Relaxed point defects in SmZnAsO (R-3m)

Each is one defect in a periodic cell, named by the atoms that it adds and removes. Nearby atoms may have rearranged, and its site needn't be the most stable one. Unless it was free, the lattice is the bulk crystal's, which may come from another functional.

Sm in place of one O atom (As14O13Sm15Zn14, charge +1, atomic moments summing to 1 μB), relaxed in r2SCAN:
56
Lattice="-10.0188 -3.4706 0 -8.0151 6.9413 0 -2.0038 -1.1569 -10.4514" pbc="T T T"
O -10.07 -3.464 -9.558
O -4.009 0.103 -9.57
O -16.026 -0.018 -9.534
O -7.971 -0.045 -9.546
O -11.997 0.063 -9.541
O -14.149 3.422 -9.505
O -9.903 3.408 -9.523
Sm -12.05 4.561 -9.12
Sm -12.01 -2.255 -8.99
Sm -8.052 -2.323 -8.959
Sm -14.023 1.121 -8.956
Sm -9.991 1.126 -8.96
Sm -6.035 1.145 -8.966
Sm -17.987 1.151 -8.982
As -10.058 5.764 -7.178
As -6.014 -1.185 -6.932
As -14.015 -1.147 -6.907
As -10.017 -1.143 -6.904
As -16.034 2.296 -6.886
As -12.036 2.331 -6.935
As -8.003 2.291 -6.892
Zn -10.038 -3.463 -6.261
Zn -4.026 0 -6.26
Zn -10.012 3.471 -6.258
Zn -12.011 0.037 -6.135
Zn -7.991 -0.018 -6.08
Zn -14.034 3.476 -6.122
Zn -6.01 3.457 -6.116
Zn -10.025 5.812 -4.853
Zn -6.062 -1.156 -4.325
Zn -13.962 -1.118 -4.339
Zn -10.02 -1.109 -4.328
Zn -16.034 2.254 -4.317
Zn -7.971 2.283 -4.323
Zn -12.082 2.379 -4.345
As -10.041 -3.47 -3.624
As -4 0.001 -3.633
As -10.008 3.504 -3.627
As -8.03 0.008 -3.472
As -11.995 0.094 -3.53
As -5.966 3.419 -3.506
As -14.097 3.481 -3.513
Sm -10.031 5.771 -2.17
Sm -8.118 -2.316 -1.391
Sm -12.011 -1.864 -1.355
Sm -5.94 1.048 -1.395
Sm -14.047 1.155 -1.411
Sm -9.965 1.307 -1.391
Sm -12.34 4.398 -1.317
Sm -7.706 4.402 -1.324
O -6.14 -1.218 -0.818
O -9.99 -0.986 -0.834
O -12.08 2.198 -0.812
O -7.875 2.193 -0.816
O -15.942 2.318 -0.826
O -4.061 2.386 -0.833

Sm in place of one O atom (As14O13Sm15Zn14, charge +3, atomic moments summing to 1.4 μB), loosely relaxed in r2SCAN:
56
Lattice="-10.0188 -3.4706 0 -8.0151 6.9413 0 -2.0038 -1.1569 -10.4514" pbc="T T T"
O -13.739 3.706 -9.891
O -10.34 3.772 -9.945
O -3.984 -0.296 -9.818
O -10.071 -3.477 -9.579
O -7.991 -0.067 -9.56
O -16.018 -0.003 -9.557
O -12.01 0.056 -9.558
Sm -18.041 1.193 -9.055
Sm -12.007 -2.332 -9.015
Sm -7.996 -2.318 -9.046
Sm -13.994 1.134 -9.034
Sm -10.027 1.101 -8.996
Sm -6.055 1.135 -9.008
Sm -12.026 4.692 -8.523
As -14.015 -1.232 -7.006
As -16.049 2.297 -7.011
As -8.067 2.337 -6.987
As -9.995 -1.189 -6.942
As -11.999 2.283 -6.902
As -9.948 5.817 -6.856
As -6.065 -1.111 -6.823
Zn -5.987 3.431 -6.292
Zn -12.018 -0.044 -6.2
Zn -14.065 3.446 -6.226
Zn -9.949 -3.441 -6.074
Zn -3.992 -0.02 -6.056
Zn -8.084 0.064 -6.081
Zn -10.001 3.493 -6.063
Zn -13.887 -1.244 -4.393
Zn -16.165 2.208 -4.407
Zn -12.047 2.44 -4.357
Zn -10.016 5.784 -4.373
Zn -10.01 -1.187 -4.289
Zn -6.035 -1.102 -4.268
Zn -8.042 2.32 -4.334
As -11.993 0.135 -3.669
As -5.886 3.34 -3.73
As -14.207 3.438 -3.666
As -8.047 0.031 -3.507
As -10.093 -3.512 -3.359
As -3.936 -0.043 -3.367
As -10.016 3.556 -3.386
Sm -12.521 4.334 -1.668
Sm -12.03 -1.718 -1.551
Sm -7.472 4.295 -1.622
Sm -8.133 -2.298 -1.43
Sm -5.958 1.045 -1.425
Sm -14.027 1.142 -1.438
Sm -9.958 1.264 -1.425
Sm -9.997 5.757 -1.132
O -6.151 -1.237 -0.872
O -12.074 2.235 -0.866
O -15.897 2.319 -0.876
O -9.991 -0.993 -0.832
O -7.891 2.205 -0.821
O -4.098 2.394 -0.842

Sm in place of one O atom (As14O13Sm15Zn14, charge +5), relaxed in r2SCAN:
56
Lattice="-10.0188 -3.4706 0 -8.0151 6.9413 0 -2.0038 -1.1569 -10.4514" pbc="T T T"
O -3.985 -0.498 -9.932
O -13.613 3.734 -9.938
O -10.365 3.655 -9.924
O -10.086 -3.475 -9.592
O -16.028 -0.012 -9.557
O -8.003 -0.038 -9.579
O -11.992 0.059 -9.577
Sm -18.048 1.186 -9.064
Sm -11.995 -2.321 -9.041
Sm -8.048 -2.283 -9.029
Sm -13.993 1.103 -9.033
Sm -6.071 1.14 -9.033
Sm -10.033 1.169 -9.05
Sm -12.059 4.693 -8.229
As -14.026 -1.248 -7.019
As -10.009 -1.172 -6.954
As -16.056 2.302 -7.034
As -8.068 2.34 -6.981
As -6.102 -1.088 -6.777
As -12.004 2.263 -6.849
As -9.939 5.837 -6.818
Zn -16.013 -0.033 -6.344
Zn -12.034 -0.065 -6.247
Zn -14.099 3.438 -6.195
Zn -9.941 -3.419 -6.094
Zn -8.119 0.081 -6.066
Zn -9.98 3.497 -6.053
Zn -4.003 -0.003 -6.003
Zn -16.148 2.21 -4.462
Zn -13.865 -1.236 -4.433
Zn -8.029 2.308 -4.36
Zn -10.002 -1.17 -4.337
Zn -12.034 2.47 -4.337
Zn -10.004 5.795 -4.312
Zn -6.056 -1.106 -4.232
As -11.985 0.166 -3.667
As -5.858 3.339 -3.743
As -14.213 3.426 -3.661
As -8.055 0.035 -3.492
As -10.067 -3.499 -3.381
As -3.933 -0.04 -3.352
As -10.002 3.572 -3.348
Sm -7.481 4.331 -1.79
Sm -12.025 -1.779 -1.717
Sm -12.534 4.359 -1.719
Sm -8.134 -2.298 -1.439
Sm -5.967 1.06 -1.437
Sm -14.011 1.152 -1.422
Sm -9.952 1.255 -1.436
O -6.129 -1.24 -0.853
O -10.053 -1.017 -0.859
O -15.946 2.275 -0.889
O -12.08 2.278 -0.86
O -7.88 2.276 -0.879
O -4.018 2.377 -0.869
Sm -9.955 5.718 -0.711

Sm in place of one O atom (As14O13Sm15Zn14, charge -1), loosely relaxed in r2SCAN:
56
Lattice="-10.0188 -3.4706 0 -8.0151 6.9413 0 -2.0038 -1.1569 -10.4514" pbc="T T T"
O -10.064 -3.46 -9.551
O -16.016 -0.009 -9.533
O -7.985 -0.033 -9.542
O -12 0.056 -9.546
O -4.017 0.166 -9.5
O -14.177 3.408 -9.488
O -9.864 3.384 -9.499
Sm -12.056 4.629 -9.187
Sm -12.017 -2.254 -8.999
Sm -8.05 -2.321 -8.977
Sm -14.013 1.139 -8.972
Sm -10.001 1.139 -8.981
Sm -17.989 1.151 -8.989
Sm -6.042 1.151 -8.971
As -10.059 5.759 -7.182
As -6.018 -1.188 -6.954
As -12.038 2.322 -6.96
As -14.013 -1.147 -6.9
As -10.015 -1.145 -6.909
As -16.026 2.292 -6.902
As -7.994 2.291 -6.896
Zn -10.038 -3.48 -6.251
Zn -10.017 3.457 -6.251
Zn -4.028 -0.009 -6.238
Zn -12.009 0.038 -6.117
Zn -7.989 -0.02 -6.083
Zn -14.023 3.474 -6.122
Zn -6.004 3.458 -6.094
Zn -10.029 5.775 -4.844
Zn -6.055 -1.17 -4.327
Zn -13.98 -1.125 -4.318
Zn -10.02 -1.114 -4.313
Zn -16.035 2.258 -4.319
Zn -7.976 2.275 -4.305
Zn -12.061 2.35 -4.336
As -10.025 -3.46 -3.651
As -10.004 3.465 -3.658
As -4.022 0.004 -3.65
As -8.017 -0.005 -3.472
As -12 0.061 -3.512
As -5.978 3.431 -3.492
As -14.079 3.471 -3.522
Sm -10.024 5.78 -2.182
Sm -8.158 -2.33 -1.389
Sm -5.921 1.06 -1.393
Sm -14.016 1.158 -1.408
Sm -9.973 1.305 -1.408
Sm -12.025 -2.021 -1.32
Sm -12.298 4.489 -1.316
Sm -7.76 4.481 -1.316
O -6.168 -1.212 -0.825
O -10.001 -0.989 -0.835
O -12.064 2.218 -0.82
O -7.885 2.206 -0.826
O -15.912 2.32 -0.829
O -4.066 2.404 -0.826

Sm in place of one O atom (As14O13Sm15Zn14, charge -3, atomic moments summing to 1.2 μB), loosely relaxed in r2SCAN:
56
Lattice="-10.0188 -3.4706 0 -8.0151 6.9413 0 -2.0038 -1.1569 -10.4514" pbc="T T T"
O -10.044 -3.497 -9.529
O -16.016 -0.009 -9.516
O -11.978 0.03 -9.532
O -7.999 -0.009 -9.522
O -3.995 0.166 -9.483
O -14.178 3.408 -9.456
O -9.866 3.376 -9.486
Sm -12.063 4.634 -9.191
Sm -11.996 -2.273 -9.017
Sm -8.049 -2.323 -8.993
Sm -17.979 1.139 -9.008
Sm -13.998 1.127 -8.998
Sm -9.999 1.139 -8.988
Sm -6.03 1.146 -8.999
As -10.048 5.748 -7.147
As -6.006 -1.183 -6.972
As -12.026 2.323 -7.001
As -14.009 -1.15 -6.917
As -10.012 -1.159 -6.924
As -16.019 2.288 -6.917
As -7.976 2.285 -6.919
Zn -10.027 -3.491 -6.202
Zn -4.017 -0.008 -6.204
Zn -10 3.432 -6.225
Zn -12.007 0.043 -6.132
Zn -7.984 -0.024 -6.097
Zn -14.014 3.472 -6.141
Zn -5.993 3.462 -6.093
Zn -10.02 5.757 -4.785
Zn -12.056 2.371 -4.372
Zn -6.052 -1.161 -4.332
Zn -14.01 -1.125 -4.321
Zn -10.032 -1.115 -4.315
Zn -16.081 2.291 -4.328
Zn -7.988 2.287 -4.318
As -10.014 3.451 -3.651
As -10.05 -3.435 -3.616
As -4.046 0.023 -3.635
As -12.019 0.085 -3.573
As -14.087 3.466 -3.583
As -8.025 -0.002 -3.509
As -5.998 3.467 -3.511
Sm -10.067 5.797 -2.114
Sm -8.07 -2.412 -1.383
Sm -5.932 1.091 -1.396
Sm -13.96 1.198 -1.384
Sm -9.983 1.238 -1.396
Sm -12.009 -1.866 -1.29
Sm -12.421 4.436 -1.276
Sm -7.809 4.472 -1.317
O -6.218 -1.095 -0.821
O -9.854 -1.038 -0.836
O -15.964 2.234 -0.843
O -11.975 2.211 -0.827
O -7.904 2.2 -0.83
O -4.143 2.415 -0.831

Sm in place of one O atom (As14O13Sm15Zn14, charge +2, atomic moments summing to 1.6 μB), relaxed in r2SCAN:
56
Lattice="-10.0188 -3.4706 0 -8.0151 6.9413 0 -2.0038 -1.1569 -10.4514" pbc="T T T"
O -10.074 -3.47 -9.554
O -4.013 0.098 -9.561
O -9.946 3.416 -9.563
O -16.013 -0.008 -9.534
O -7.978 -0.048 -9.544
O -11.996 0.075 -9.546
O -14.115 3.436 -9.549
Sm -12.059 4.619 -9.072
Sm -8.057 -2.32 -8.956
Sm -12.01 -2.247 -8.981
Sm -14.019 1.13 -8.961
Sm -9.991 1.13 -8.959
Sm -17.988 1.152 -8.983
Sm -6.04 1.156 -8.961
As -10.05 5.765 -7.164
As -14.011 -1.156 -6.89
As -6.019 -1.18 -6.927
As -10.016 -1.148 -6.893
As -16.034 2.296 -6.891
As -12.039 2.335 -6.933
As -8.002 2.294 -6.891
Zn -10.036 -3.471 -6.262
Zn -4.026 -0.008 -6.257
Zn -10.012 3.46 -6.264
Zn -12.01 0.039 -6.139
Zn -7.997 -0.012 -6.076
Zn -14.039 3.478 -6.133
Zn -6.003 3.457 -6.127
Zn -10.04 5.762 -4.842
Zn -12.088 2.371 -4.357
Zn -6.054 -1.167 -4.331
Zn -13.948 -1.123 -4.334
Zn -10.008 -1.108 -4.325
Zn -16.052 2.244 -4.333
Zn -7.97 2.278 -4.322
As -10.066 -3.481 -3.612
As -3.982 -0.019 -3.604
As -10.012 3.497 -3.608
As -8.015 0.002 -3.472
As -11.986 0.089 -3.529
As -5.949 3.407 -3.514
As -14.116 3.467 -3.521
Sm -10.02 5.78 -2.145
Sm -8.139 -2.317 -1.388
Sm -12.018 -1.854 -1.351
Sm -5.947 1.057 -1.389
Sm -14.016 1.154 -1.41
Sm -9.959 1.28 -1.398
Sm -12.427 4.41 -1.351
Sm -7.62 4.396 -1.352
O -6.164 -1.216 -0.818
O -9.993 -0.984 -0.828
O -12.057 2.23 -0.821
O -7.886 2.208 -0.82
O -15.921 2.313 -0.83
O -4.066 2.39 -0.828

Sm in place of one O atom (As14O13Sm15Zn14, charge +4, atomic moments summing to 0.7 μB), loosely relaxed in r2SCAN:
56
Lattice="-10.0188 -3.4706 0 -8.0151 6.9413 0 -2.0038 -1.1569 -10.4514" pbc="T T T"
O -4.054 -0.44 -9.887
O -10.322 3.68 -9.935
O -13.68 3.803 -9.924
O -10.074 -3.491 -9.592
O -16.021 -0.018 -9.558
O -8.017 -0.047 -9.574
O -11.985 0.082 -9.564
Sm -18.058 1.178 -9.078
Sm -10.031 1.191 -9.057
Sm -11.957 -2.294 -9.012
Sm -8.028 -2.298 -9.039
Sm -13.998 1.097 -9.009
Sm -6.082 1.128 -9.026
Sm -12.123 4.728 -8.359
As -14.021 -1.242 -7.018
As -16.062 2.309 -7.032
As -8.08 2.345 -6.986
As -10.005 -1.172 -6.949
As -12.015 2.292 -6.876
As -9.962 5.834 -6.857
As -6.097 -1.088 -6.776
Zn -16.017 -0.031 -6.359
Zn -12.029 -0.039 -6.212
Zn -14.091 3.446 -6.188
Zn -9.962 -3.428 -6.081
Zn -8.119 0.083 -6.067
Zn -10.007 3.514 -6.074
Zn -4.005 -0.009 -6.015
Zn -16.142 2.222 -4.46
Zn -13.851 -1.263 -4.398
Zn -8.046 2.3 -4.369
Zn -10.011 5.779 -4.352
Zn -9.996 -1.205 -4.306
Zn -12.037 2.435 -4.334
Zn -6.038 -1.109 -4.223
As -5.862 3.327 -3.767
As -11.975 0.121 -3.661
As -14.195 3.431 -3.64
As -8.052 0.027 -3.496
As -10.088 -3.528 -3.355
As -10.004 3.564 -3.37
As -3.921 -0.059 -3.339
Sm -7.46 4.325 -1.796
Sm -12.501 4.357 -1.669
Sm -12.009 -1.767 -1.589
Sm -8.147 -2.303 -1.441
Sm -5.97 1.039 -1.433
Sm -13.994 1.137 -1.429
Sm -9.948 1.278 -1.433
O -6.146 -1.246 -0.864
O -15.914 2.276 -0.903
O -7.872 2.266 -0.885
O -4.069 2.378 -0.859
Sm -9.891 5.698 -0.864
O -10.019 -0.985 -0.825
O -12.07 2.256 -0.843

Sm in place of one O atom (As14O13Sm15Zn14, charge -2, atomic moments summing to 0.6 μB), loosely relaxed in r2SCAN:
56
Lattice="-10.0188 -3.4706 0 -8.0151 6.9413 0 -2.0038 -1.1569 -10.4514" pbc="T T T"
O -10.068 -3.425 -9.538
O -16.009 -0.007 -9.519
O -7.985 -0.027 -9.534
O -12.032 0.055 -9.54
O -4.012 0.157 -9.491
O -14.196 3.418 -9.486
O -9.885 3.402 -9.476
Sm -12.053 4.627 -9.18
Sm -8.059 -2.306 -8.986
Sm -12.029 -2.248 -8.999
Sm -14.025 1.148 -8.983
Sm -10.014 1.149 -9
Sm -17.995 1.152 -9.001
Sm -6.049 1.159 -8.986
As -10.062 5.768 -7.165
As -6.023 -1.18 -6.964
As -12.047 2.327 -6.969
As -14.016 -1.141 -6.918
As -10.025 -1.132 -6.914
As -16.039 2.305 -6.915
As -8.004 2.295 -6.909
Zn -10.049 -3.466 -6.238
Zn -4.041 0.001 -6.219
Zn -10.026 3.463 -6.243
Zn -12.021 0.049 -6.115
Zn -7.992 -0.017 -6.089
Zn -14.03 3.481 -6.123
Zn -6.007 3.464 -6.111
Zn -10.038 5.774 -4.818
Zn -13.964 -1.171 -4.329
Zn -6.049 -1.174 -4.332
Zn -10.017 -1.133 -4.307
Zn -16.022 2.256 -4.325
Zn -12.046 2.335 -4.337
Zn -7.971 2.269 -4.315
As -9.991 3.443 -3.66
As -10.004 -3.476 -3.641
As -4.015 -0.022 -3.639
As -12.005 0.042 -3.517
As -8.011 -0.007 -3.491
As -5.951 3.412 -3.547
As -14.061 3.461 -3.536
Sm -9.986 5.738 -2.147
Sm -8.15 -2.292 -1.387
Sm -14.074 1.123 -1.392
Sm -5.921 1.131 -1.379
Sm -10.015 1.308 -1.41
Sm -11.999 -2.058 -1.317
Sm -7.621 4.409 -1.277
Sm -12.304 4.501 -1.314
O -6.165 -1.179 -0.831
O -10.008 -0.978 -0.835
O -7.964 2.127 -0.83
O -12.107 2.222 -0.825
O -15.87 2.441 -0.827
O -3.992 2.363 -0.83

Sm in place of one O atom (As14O13Sm15Zn14, charge -4, atomic moments summing to 1.8 μB), loosely relaxed in r2SCAN:
56
Lattice="-10.0188 -3.4706 0 -8.0151 6.9413 0 -2.0038 -1.1569 -10.4514" pbc="T T T"
O -10.037 -3.467 -9.519
O -16.027 0.003 -9.515
O -12.009 0.033 -9.518
O -7.995 0.003 -9.515
O -3.99 0.15 -9.459
O -14.196 3.415 -9.46
O -9.878 3.382 -9.47
Sm -12.055 4.633 -9.202
Sm -12.001 -2.264 -9.012
Sm -8.052 -2.306 -9.003
Sm -14.013 1.131 -9.009
Sm -10.013 1.141 -9.003
Sm -17.995 1.15 -9.02
Sm -6.03 1.154 -9.007
As -10.05 5.752 -7.135
As -6.015 -1.181 -6.989
As -12.026 2.322 -6.997
As -14.01 -1.147 -6.932
As -10.021 -1.149 -6.932
As -16.027 2.295 -6.927
As -7.983 2.292 -6.925
Zn -10.03 -3.48 -6.193
Zn -4.033 -0.007 -6.202
Zn -10.004 3.437 -6.203
Zn -12.016 0.047 -6.127
Zn -7.989 -0.021 -6.106
Zn -14.014 3.47 -6.148
Zn -5.992 3.466 -6.107
Zn -10.031 5.767 -4.769
Zn -12.029 2.357 -4.351
Zn -13.998 -1.159 -4.329
Zn -6.061 -1.172 -4.35
Zn -10.03 -1.13 -4.314
Zn -16.065 2.282 -4.333
Zn -7.981 2.277 -4.32
As -10.026 -3.448 -3.616
As -4.056 -0.001 -3.642
As -12.024 0.06 -3.569
As -9.991 3.446 -3.635
As -14.071 3.454 -3.594
As -8.025 -0.007 -3.527
As -5.972 3.448 -3.547
Sm -10.049 5.797 -2.094
Sm -8.06 -2.368 -1.384
Sm -14.01 1.167 -1.376
Sm -10.032 1.239 -1.396
Sm -5.934 1.153 -1.388
Sm -11.976 -1.891 -1.268
Sm -7.674 4.39 -1.288
Sm -12.43 4.451 -1.282
O -6.216 -1.057 -0.826
O -9.844 -1.025 -0.83
O -7.985 2.104 -0.828
O -12.022 2.222 -0.835
O -15.94 2.35 -0.845
O -4.077 2.372 -0.834

Sm in place of one As atom (As13O14Sm15Zn14, charge +2), relaxed in r2SCAN:
56
Lattice="-10.0188 -3.4706 0 -8.0151 6.9413 0 -2.0038 -1.1569 -10.4514" pbc="T T T"
O -10.004 -3.383 -9.676
O -14.061 3.519 -9.65
O -15.999 0.046 -9.612
O -3.957 0.026 -9.647
O -12.015 0.086 -9.607
O -7.997 0.072 -9.58
O -10.02 3.632 -9.486
Sm -12.1 4.674 -9.196
Sm -8.007 -2.259 -9.07
Sm -12.015 -2.233 -9.109
Sm -5.981 1.199 -9.056
Sm -17.933 1.272 -9.121
Sm -14.041 1.203 -9.048
Sm -10.014 1.206 -9.035
As -14.021 -1.251 -6.968
As -9.988 -1.215 -6.952
As -5.721 -1.156 -6.943
As -16.146 2.34 -6.934
As -12.064 2.297 -6.945
As -8.014 2.324 -6.923
Zn -10.66 -3.69 -6.689
Sm -10.1 4.17 -6.382
Zn -12.085 -0.089 -6.252
Zn -7.812 -0.127 -6.237
Zn -15.957 0.045 -6.12
Zn -3.537 -0.022 -6.077
Zn -14.133 3.501 -6.135
Zn -9.965 1.223 -5.351
Zn -14.043 -1.103 -4.37
Zn -5.942 -1.044 -4.369
Zn -16.109 2.427 -4.401
Zn -10.009 -1.245 -4.342
Zn -2.061 -0.825 -4.288
Zn -12.128 2.444 -4.299
Zn -7.912 2.501 -4.285
As -11.997 0.09 -3.622
As -8.03 0.124 -3.631
As -10.028 3.618 -3.602
As -10.022 -3.427 -3.451
As -14.094 3.594 -3.548
As -5.952 3.611 -3.523
As -4.079 0.157 -3.386
Sm -8.031 -2.214 -1.499
Sm -13.999 1.227 -1.472
Sm -1.986 1.229 -1.503
Sm -10.018 1.267 -1.455
Sm -12.078 4.708 -1.51
Sm -5.994 1.267 -1.434
Sm -7.985 4.732 -1.429
O -6.032 -1.061 -0.899
O -10.007 -1.02 -0.927
O -16.002 2.372 -0.922
O -12.012 2.374 -0.905
O -8.02 2.429 -0.864
O -3.985 2.409 -0.872
O -10.042 5.803 -0.937

Sm in place of one As atom (As13O14Sm15Zn14, charge +4), loosely relaxed in r2SCAN:
56
Lattice="-10.0188 -3.4706 0 -8.0151 6.9413 0 -2.0038 -1.1569 -10.4514" pbc="T T T"
O -4.04 -0.054 -9.603
O -16.044 -0.048 -9.642
O -12.066 -0.013 -9.631
O -8.063 -0.031 -9.588
O -14.102 3.449 -9.609
O -10.068 3.492 -9.629
O -10.204 -3.572 -9.46
Sm -12.134 -2.249 -9.163
Sm -18.016 1.031 -9.191
Sm -8.064 -2.34 -9.06
Sm -14.053 1.122 -9.058
Sm -6.058 1.131 -9.053
Sm -10.047 1.158 -9.068
Sm -12.112 4.574 -9.1
As -11.967 2.279 -6.985
As -8.176 2.577 -6.961
As -13.933 -1.449 -6.909
As -10.002 -1.146 -6.947
As -6.058 -1.113 -6.926
As -16.041 2.206 -6.941
Sm -10.613 -3.795 -6.319
Zn -8.032 0.318 -6.186
Zn -13.936 3.362 -6.232
Zn -3.785 -0.441 -6.114
Zn -12.11 -0.026 -6.082
Zn -5.967 3.248 -6.117
Zn -10.303 3.894 -6.137
Zn -8.031 -2.274 -5.603
Zn -12.12 2.254 -4.381
Zn -8.114 2.335 -4.382
Zn -4.066 2.254 -4.361
Zn -10.172 -1.145 -4.308
Zn -6.023 -1.143 -4.256
Zn -16.11 2.159 -4.328
Zn -10.245 5.643 -4.048
As -10.119 -3.516 -3.61
As -8.105 -0.035 -3.611
As -14.139 3.444 -3.609
As -12.125 -0.019 -3.523
As -4.099 0 -3.495
As -10.131 3.375 -3.539
As -6.079 3.374 -3.534
Sm -14.057 1.097 -1.507
Sm -2.092 1.121 -1.453
Sm -10.086 1.157 -1.49
Sm -12.123 4.577 -1.461
Sm -8.089 4.579 -1.477
Sm -8.108 -2.356 -1.435
Sm -6.086 1.129 -1.435
O -16.066 2.273 -0.967
O -10.085 -1.177 -0.941
O -6.158 -1.231 -0.865
O -12.079 2.288 -0.893
O -8.068 2.295 -0.901
O -4.067 2.257 -0.88
O -10.093 5.733 -0.914

Sm in place of one As atom (As13O14Sm15Zn14, charge +6), loosely relaxed in r2SCAN:
56
Lattice="-10.0188 -3.4706 0 -8.0151 6.9413 0 -2.0038 -1.1569 -10.4514" pbc="T T T"
O -14.047 3.423 -9.693
O -10.106 -3.542 -9.594
O -16.013 -0.054 -9.64
O -3.937 -0.078 -9.62
O -11.99 -0.023 -9.641
O -8.021 -0.043 -9.623
O -10.036 3.552 -9.604
Sm -12.019 -2.274 -9.209
Sm -12.113 4.563 -9.23
Sm -8.056 -2.366 -9.103
Sm -17.958 1.087 -9.111
Sm -14.004 1.112 -9.127
Sm -6.021 1.101 -9.083
Sm -9.992 1.16 -9.066
As -6.118 -1.272 -7.058
As -11.987 2.474 -7.068
As -13.978 -1.183 -7.011
As -10.077 -1.175 -7.01
As -15.928 2.161 -7.039
As -7.99 2.323 -7.025
Zn -12.023 0.255 -6.256
Zn -8.05 0.018 -6.188
Zn -14.004 3.408 -6.125
Zn -6.018 3.391 -6.092
Zn -9.195 -3.168 -6.007
Zn -4.818 0.295 -5.999
Zn -9.973 3.105 -5.988
Sm -12.021 -2.556 -5.396
Zn -6.113 -1.377 -4.401
Zn -15.926 2.143 -4.389
Zn -7.976 2.245 -4.409
Zn -12.074 2.314 -4.395
Zn -9.863 -1.078 -4.103
Zn -4.159 2.368 -4.105
As -12.026 -0.064 -3.682
As -9.936 -3.534 -3.635
As -4.091 -0.086 -3.643
As -7.896 -0.003 -3.558
As -10.011 3.323 -3.566
As -14.049 3.355 -3.536
As -6.106 3.433 -3.495
Zn -10.023 5.629 -3.462
Sm -8.007 -2.374 -1.466
Sm -14.015 1.096 -1.47
Sm -9.972 1.161 -1.483
Sm -12.144 4.507 -1.5
Sm -6.021 1.108 -1.43
Sm -1.998 1.185 -1.448
Sm -7.931 4.568 -1.421
O -10.056 5.75 -1.134
O -10.021 -1.167 -0.995
O -6.057 -1.228 -0.916
O -12.013 2.233 -0.948
O -3.975 2.24 -0.921
O -15.987 2.256 -0.917
O -7.988 2.313 -0.882

Sm in place of one As atom (As13O14Sm15Zn14, charge -2, atomic moments summing to 1.1 μB), relaxed in r2SCAN:
56
Lattice="-10.0188 -3.4706 0 -8.0151 6.9413 0 -2.0038 -1.1569 -10.4514" pbc="T T T"
O -9.916 -3.385 -9.666
O -4.118 0.277 -9.678
O -15.89 0.022 -9.632
O -12.003 0.002 -9.552
O -8.065 0.069 -9.583
O -9.555 3.323 -9.583
O -14.18 3.377 -9.589
Sm -4.579 -1.893 -9.095
Sm -6.093 1.232 -9.056
Sm -17.663 1.301 -9.147
Sm -12.026 -2.407 -9.004
Sm -8.02 -2.22 -9.032
Sm -13.951 1.146 -8.993
Sm -10 1.109 -9.017
Sm -10.189 4.55 -7.679
As -14.005 -1.21 -6.904
As -10.104 -1.229 -6.902
As -15.933 2.366 -6.916
As -8.074 2.548 -6.855
As -6.191 -0.946 -6.846
As -11.977 2.444 -6.849
Zn -10.35 -3.856 -6.506
Zn -3.75 -0.237 -6.465
Zn -12.049 0.04 -6.152
Zn -15.95 0.037 -6.107
Zn -8.219 0.146 -6.126
Zn -14.025 3.64 -6.133
Zn -10.002 3.19 -5.457
Zn -10.039 5.658 -4.72
Zn -10.009 -1.293 -4.364
Zn -16.089 2.372 -4.359
Zn -5.958 -1.053 -4.327
Zn -4.004 2.212 -4.346
Zn -7.948 2.324 -4.157
Zn -12.028 2.282 -4.131
As -14.022 3.52 -3.559
As -10.098 -3.549 -3.514
As -3.919 -0.052 -3.514
As -11.998 -0.046 -3.532
As -8.039 -0.01 -3.529
As -5.959 3.512 -3.51
As -9.982 3.455 -3.159
Sm -8.019 -2.276 -1.505
Sm -13.942 1.167 -1.52
Sm -5.983 1.166 -1.465
Sm -2.017 1.166 -1.499
Sm -9.991 1.119 -1.383
Sm -12.044 4.68 -1.427
Sm -7.951 4.7 -1.333
O -15.874 2.38 -0.952
O -10.007 -1.201 -0.874
O -6.037 -1.106 -0.912
O -11.983 2.29 -0.854
O -4.093 2.406 -0.915
O -8.008 2.275 -0.85
O -10.003 5.791 -0.811

Sm in place of one As atom (As13O14Sm15Zn14, charge -4), loosely relaxed in r2SCAN:
56
Lattice="-10.0188 -3.4706 0 -8.0151 6.9413 0 -2.0038 -1.1569 -10.4514" pbc="T T T"
O -9.87 -3.335 -9.677
O -4.086 0.394 -9.685
O -12.03 0.035 -9.55
O -15.925 0.057 -9.611
O -8.103 0.082 -9.551
O -9.499 3.224 -9.585
O -14.129 3.356 -9.559
Sm -4.523 -1.8 -9.169
Sm -7.933 -2.202 -9.053
Sm -6.115 1.21 -9.083
Sm -17.732 1.346 -9.133
Sm -11.984 -2.439 -9.029
Sm -13.978 1.144 -8.993
Sm -10.024 1.07 -9.007
Sm -10.196 4.436 -7.697
As -10.081 -1.251 -6.896
As -13.997 -1.223 -6.897
As -15.972 2.369 -6.913
As -6.129 -0.949 -6.847
As -11.999 2.387 -6.808
As -8.062 2.509 -6.822
Zn -10.456 -3.885 -6.582
Zn -3.637 -0.256 -6.555
Zn -14.031 3.626 -6.172
Zn -15.947 0.035 -6.105
Zn -12.034 -0.001 -6.138
Zn -8.185 0.115 -6.129
Zn -10.004 3.178 -5.44
Zn -10.065 5.639 -4.712
Zn -10.016 -1.293 -4.358
Zn -16.109 2.393 -4.371
Zn -5.954 -1.045 -4.337
Zn -4.021 2.226 -4.35
Zn -12.035 2.281 -4.124
Zn -7.957 2.332 -4.126
As -14.028 3.534 -3.57
As -10.126 -3.547 -3.51
As -12.01 -0.048 -3.51
As -8.041 -0.01 -3.53
As -3.925 -0.037 -3.512
As -5.964 3.525 -3.503
As -9.996 3.465 -3.133
Sm -8.043 -2.269 -1.502
Sm -13.952 1.216 -1.493
Sm -2.071 1.163 -1.482
Sm -9.998 1.13 -1.368
Sm -5.929 1.133 -1.423
Sm -12.036 4.765 -1.388
Sm -7.946 4.711 -1.299
O -15.88 2.39 -0.954
O -9.996 -1.18 -0.895
O -6.08 -1.143 -0.948
O -4.129 2.499 -0.927
O -8.011 2.23 -0.85
O -11.992 2.283 -0.847
O -9.953 5.751 -0.837
